Relaxed structures from a DFT study of MoO adsorbed on Mo(110) precovered with 7.1 C per nm²

They can include metastable forms and reference structures, such as a clean host or a free molecule. Learned potentials proposed many of the starting structures, and made any amorphous part.

A slab (C8Mo65O), relaxed in rev-vdW-DF2 with the first 32 atoms held:
74
Lattice="10.9074 0 0 -3.6358 10.2836 0 0 0 22.5" pbc="T T F"
Mo 0 0 6
Mo 2.727 0 6
Mo 5.454 0 6
Mo 8.181 0 6
Mo -0.909 2.571 6
Mo 1.818 2.571 6
Mo 4.545 2.571 6
Mo 7.272 2.571 6
Mo -1.818 5.142 6
Mo 0.909 5.142 6
Mo 3.636 5.142 6
Mo 6.363 5.142 6
Mo -2.727 7.713 6
Mo 0 7.713 6
Mo 2.727 7.713 6
Mo 5.454 7.713 6
Mo 0.909 1.285 8.226
Mo 3.636 1.285 8.226
Mo 6.363 1.285 8.226
Mo 9.089 1.285 8.226
Mo 0 3.856 8.226
Mo 2.727 3.856 8.226
Mo 5.454 3.856 8.226
Mo 8.181 3.856 8.226
Mo -0.909 6.427 8.226
Mo 1.818 6.427 8.226
Mo 4.545 6.427 8.226
Mo 7.272 6.427 8.226
Mo -1.818 8.998 8.226
Mo 0.909 8.998 8.226
Mo 3.636 8.998 8.226
Mo 6.363 8.998 8.226
Mo 2.737 0.007 10.436
Mo 10.874 0.016 10.372
Mo 4.544 2.568 10.447
Mo 7.274 2.608 10.445
Mo 9.981 2.557 10.387
Mo -1.799 5.133 10.411
Mo 5.434 7.75 10.438
Mo 8.171 0.026 10.465
Mo 1.824 2.561 10.465
Mo 0.905 5.131 10.514
Mo 3.635 5.178 10.53
Mo 6.392 5.161 10.458
Mo 0.01 7.708 10.487
Mo 2.715 7.731 10.509
Mo 8.18 7.692 10.455
Mo 1.831 10.274 10.541
Mo -1.927 9.052 12.532
Mo 0.867 1.184 12.644
Mo 5.32 3.826 12.6
Mo 8.187 4.215 12.641
Mo 6.455 8.983 12.621
Mo 3.787 1.211 12.651
Mo 9.083 1.234 12.719
Mo 6.589 1.633 12.665
Mo -0.311 3.496 12.663
C 3.762 5.13 12.72
Mo -0.758 6.217 12.694
Mo 2.397 3.659 12.769
Mo 5.114 6.623 12.773
Mo 0.582 8.661 12.849
Mo 3.528 9.2 12.821
Mo 2.293 6.58 12.85
C 0.914 5.077 12.994
C 1.802 10.27 12.984
C 6.646 5.371 13.168
C 2.289 1.922 13.793
C -1.179 7.744 13.887
Mo 7.691 6.998 13.976
C 5.143 10.015 14.045
C 3.61 7.534 14.123
Mo 5.289 8.26 14.891
O 6.92 7.391 15.635

A slab (C8Mo65O), relaxed in rev-vdW-DF2 with the first 32 atoms held:
74
Lattice="10.9074 0 0 -3.6358 10.2836 0 0 0 22.5" pbc="T T F"
Mo 0 0 6
Mo 2.727 0 6
Mo 5.454 0 6
Mo 8.181 0 6
Mo -0.909 2.571 6
Mo 1.818 2.571 6
Mo 4.545 2.571 6
Mo 7.272 2.571 6
Mo -1.818 5.142 6
Mo 0.909 5.142 6
Mo 3.636 5.142 6
Mo 6.363 5.142 6
Mo -2.727 7.713 6
Mo 0 7.713 6
Mo 2.727 7.713 6
Mo 5.454 7.713 6
Mo 0.909 1.285 8.226
Mo 3.636 1.285 8.226
Mo 6.363 1.285 8.226
Mo 9.089 1.285 8.226
Mo 0 3.856 8.226
Mo 2.727 3.856 8.226
Mo 5.454 3.856 8.226
Mo 8.181 3.856 8.226
Mo -0.909 6.427 8.226
Mo 1.818 6.427 8.226
Mo 4.545 6.427 8.226
Mo 7.272 6.427 8.226
Mo -1.818 8.998 8.226
Mo 0.909 8.998 8.226
Mo 3.636 8.998 8.226
Mo 6.363 8.998 8.226
Mo -0.899 2.551 10.349
Mo -0.002 0.003 10.4
Mo 2.759 0 10.435
Mo 1.817 2.551 10.418
Mo 9.088 5.132 10.402
Mo 6.347 5.157 10.415
Mo 4.532 10.281 10.424
Mo 4.529 2.556 10.455
Mo 7.263 2.595 10.506
Mo 0.874 5.116 10.516
Mo 3.611 5.167 10.53
Mo 0.01 7.721 10.527
Mo 2.711 7.728 10.509
Mo 5.438 7.735 10.464
Mo 8.185 7.681 10.477
Mo 5.472 0.005 10.558
Mo 3.698 1.249 12.544
Mo 0.867 1.266 12.547
Mo 5.303 3.945 12.627
Mo -1.904 9.141 12.591
Mo 9.149 1.074 12.682
Mo -0.552 3.504 12.701
Mo 2.315 3.659 12.658
C 3.657 5.132 12.703
Mo -0.819 6.283 12.707
Mo 6.482 8.886 12.673
Mo 6.622 1.792 12.801
Mo 7.941 4.63 12.773
Mo 2.19 6.57 12.826
Mo 3.485 9.23 12.785
C 5.426 0.113 12.911
C 0.802 5.022 12.929
Mo 4.996 6.651 12.881
Mo 0.585 8.733 12.9
C 8.465 2.811 13.414
C 6.424 5.51 13.659
C -1.219 7.801 13.956
C 5.1 9.934 14.047
C 3.424 7.591 14.131
Mo 7.666 7.178 14.195
Mo 5.097 8.285 14.986
O 6.746 7.58 15.799

A slab (C8Mo65O), relaxed in rev-vdW-DF2 with the first 32 atoms held:
74
Lattice="10.9074 0 0 -3.6358 10.2836 0 0 0 22.5" pbc="T T F"
Mo 0 0 6
Mo 2.727 0 6
Mo 5.454 0 6
Mo 8.181 0 6
Mo -0.909 2.571 6
Mo 1.818 2.571 6
Mo 4.545 2.571 6
Mo 7.272 2.571 6
Mo -1.818 5.142 6
Mo 0.909 5.142 6
Mo 3.636 5.142 6
Mo 6.363 5.142 6
Mo -2.727 7.713 6
Mo 0 7.713 6
Mo 2.727 7.713 6
Mo 5.454 7.713 6
Mo 0.909 1.285 8.226
Mo 3.636 1.285 8.226
Mo 6.363 1.285 8.226
Mo 9.089 1.285 8.226
Mo 0 3.856 8.226
Mo 2.727 3.856 8.226
Mo 5.454 3.856 8.226
Mo 8.181 3.856 8.226
Mo -0.909 6.427 8.226
Mo 1.818 6.427 8.226
Mo 4.545 6.427 8.226
Mo 7.272 6.427 8.226
Mo -1.818 8.998 8.226
Mo 0.909 8.998 8.226
Mo 3.636 8.998 8.226
Mo 6.363 8.998 8.226
Mo -0.879 2.535 10.323
Mo 8.175 0.006 10.424
Mo 1.826 2.545 10.407
Mo 4.54 2.568 10.442
Mo -1.777 5.113 10.378
Mo -0.891 10.282 10.42
Mo 7.258 10.28 10.419
Mo 0.894 5.103 10.497
Mo 6.35 5.22 10.494
Mo 0.002 7.739 10.492
Mo 2.686 7.726 10.468
Mo 5.373 7.745 10.507
Mo 8.173 7.665 10.516
Mo 5.48 0.033 10.561
Mo 7.306 2.636 10.56
Mo 3.615 5.162 10.568
C 6.798 6.799 11.991
Mo 3.668 1.212 12.551
Mo 0.824 1.321 12.57
Mo -0.696 3.593 12.622
Mo 5.132 3.744 12.628
Mo -0.789 6.33 12.64
Mo -1.873 9.262 12.623
Mo 9.1 1.108 12.675
Mo 2.257 3.669 12.664
Mo 7.724 4.847 12.749
Mo 2.214 6.541 12.75
Mo 6.477 8.893 12.675
Mo 3.504 9.187 12.733
Mo 6.553 1.759 12.811
C 5.413 0.073 12.887
C 0.767 5.03 12.891
C 3.661 5.089 12.894
Mo 0.601 8.7 12.887
C 8.31 2.923 13.187
Mo 5.137 6.458 13.176
C -1.165 7.876 13.937
Mo 7.784 7.132 13.986
C 5.104 9.923 14.024
C 3.332 7.613 14.1
Mo 4.878 8.296 15.024
O 6.152 6.798 15.106

A slab (C8Mo64), relaxed in rev-vdW-DF2 with the first 32 atoms held:
72
Lattice="10.9074 0 0 -3.6358 10.2836 0 0 0 22.5" pbc="T T F"
Mo 0 0 6
Mo 2.727 0 6
Mo 5.454 0 6
Mo 8.181 0 6
Mo -0.909 2.571 6
Mo 1.818 2.571 6
Mo 4.545 2.571 6
Mo 7.272 2.571 6
Mo -1.818 5.142 6
Mo 0.909 5.142 6
Mo 3.636 5.142 6
Mo 6.363 5.142 6
Mo -2.727 7.713 6
Mo 0 7.713 6
Mo 2.727 7.713 6
Mo 5.454 7.713 6
Mo 0.909 1.285 8.226
Mo 3.636 1.285 8.226
Mo 6.363 1.285 8.226
Mo 9.089 1.285 8.226
Mo 0 3.856 8.226
Mo 2.727 3.856 8.226
Mo 5.454 3.856 8.226
Mo 8.181 3.856 8.226
Mo -0.909 6.427 8.226
Mo 1.818 6.427 8.226
Mo 4.545 6.427 8.226
Mo 7.272 6.427 8.226
Mo -1.818 8.998 8.226
Mo 0.909 8.998 8.226
Mo 3.636 8.998 8.226
Mo 6.363 8.998 8.226
Mo -0.884 2.532 10.331
Mo 8.179 0.027 10.399
Mo 1.829 2.541 10.4
Mo 4.545 2.563 10.417
Mo -1.793 5.115 10.385
Mo 2.685 7.73 10.446
Mo -0.885 10.28 10.412
Mo 7.261 10.274 10.426
Mo 0.873 5.083 10.488
Mo 3.606 5.157 10.543
Mo 6.355 5.231 10.504
Mo 0.02 7.733 10.507
Mo 8.157 7.67 10.532
Mo 5.369 7.754 10.531
Mo 5.501 0.033 10.577
Mo 7.301 2.657 10.572
C 6.807 6.79 12.012
Mo 3.693 1.216 12.541
Mo 0.824 1.29 12.57
Mo -0.772 3.622 12.626
Mo 5.095 3.741 12.608
Mo -0.841 6.343 12.615
Mo -1.809 9.259 12.598
Mo 9.105 1.139 12.67
Mo 2.185 3.629 12.671
Mo 2.123 6.485 12.691
Mo 6.562 1.783 12.836
Mo 7.664 4.832 12.815
C 3.593 5.039 12.815
Mo 6.532 8.845 12.76
Mo 3.568 9.176 12.78
C 5.449 0.075 12.902
C 0.701 4.995 12.911
Mo 4.96 6.521 12.979
Mo 0.628 8.701 12.965
C 8.292 2.928 13.278
C 3.339 7.549 13.835
C 5.175 9.879 13.812
Mo 7.924 7.167 13.928
C -1.016 7.924 14
